Relaxed crystal structures

FeCoRuSi (F-43m), relaxed in r2SCAN:
{"group": "F-43m", "cell": {"a": 5.755}, "sites": [["Si", "4a", 0, 0, 0], ["Fe", "4b", 0.5, 0.5, 0.5], ["Ru", "4c", 0.25, 0.25, 0.25], ["Co", "4d", 0.75, 0.75, 0.75]]}

FeCoRhSi (F-43m), relaxed in r2SCAN:
{"group": "F-43m", "cell": {"a": 5.795}, "sites": [["Si", "4a", 0, 0, 0], ["Fe", "4b", 0.5, 0.5, 0.5], ["Rh", "4c", 0.25, 0.25, 0.25], ["Co", "4d", 0.75, 0.75, 0.75]]}

FeRuRhGe (F-43m), relaxed in r2SCAN:
{"group": "F-43m", "cell": {"a": 5.983}, "sites": [["Ge", "4a", 0, 0, 0], ["Fe", "4b", 0.5, 0.5, 0.5], ["Ru", "4c", 0.25, 0.25, 0.25], ["Rh", "4d", 0.75, 0.75, 0.75]]}

FeCoRhGa (F-43m), relaxed in r2SCAN:
{"group": "F-43m", "cell": {"a": 5.863}, "sites": [["Ga", "4a", 0, 0, 0], ["Fe", "4b", 0.5, 0.5, 0.5], ["Rh", "4c", 0.25, 0.25, 0.25], ["Co", "4d", 0.75, 0.75, 0.75]]}

FeCoIrGa (F-43m), relaxed in r2SCAN:
{"group": "F-43m", "cell": {"a": 5.894}, "sites": [["Ga", "4a", 0, 0, 0], ["Fe", "4b", 0.5, 0.5, 0.5], ["Ir", "4c", 0.25, 0.25, 0.25], ["Co", "4d", 0.75, 0.75, 0.75]]}

FeCoOsSi (F-43m), relaxed in r2SCAN:
{"group": "F-43m", "cell": {"a": 5.787}, "sites": [["Si", "4a", 0, 0, 0], ["Fe", "4b", 0.5, 0.5, 0.5], ["Os", "4c", 0.25, 0.25, 0.25], ["Co", "4d", 0.75, 0.75, 0.75]]}

FeCoIrAl (F-43m), relaxed in r2SCAN:
{"group": "F-43m", "cell": {"a": 5.876}, "sites": [["Al", "4a", 0, 0, 0], ["Fe", "4b", 0.5, 0.5, 0.5], ["Ir", "4c", 0.25, 0.25, 0.25], ["Co", "4d", 0.75, 0.75, 0.75]]}

FeCoIrAl (P4/nmm), relaxed in r2SCAN:
{"group": "P4/nmm", "origin": 1, "cell": {"a": 4.126, "c": 5.898}, "sites": [["Co", "2a", 0, 0, 0], ["Ir", "2b", 0, 0, 0.5], ["Fe", "2c", 0, 0.5, 0.2251], ["Al", "2c", 0, 0.5, 0.755]]}

FeCoIrAl (P4mm), relaxed in r2SCAN:
{"group": "P4mm", "cell": {"a": 2.92, "c": 17.609}, "sites": [["Ir", "1a", 0, 0, 0], ["Al", "1b", 0.5, 0.5, 0.0865], ["Ir", "1a", 0, 0, 0.1756], ["Al", "1b", 0.5, 0.5, 0.2625], ["Ir", "1a", 0, 0, 0.3498], ["Al", "1b", 0.5, 0.5, 0.4384], ["Co", "1a", 0, 0, 0.5192], ["Fe", "1b", 0.5, 0.5, 0.5945], ["Co", "1a", 0, 0, 0.6747], ["Fe", "1b", 0.5, 0.5, 0.7524], ["Co", "1a", 0, 0, 0.8329], ["Fe", "1b", 0.5, 0.5, 0.9095]]}
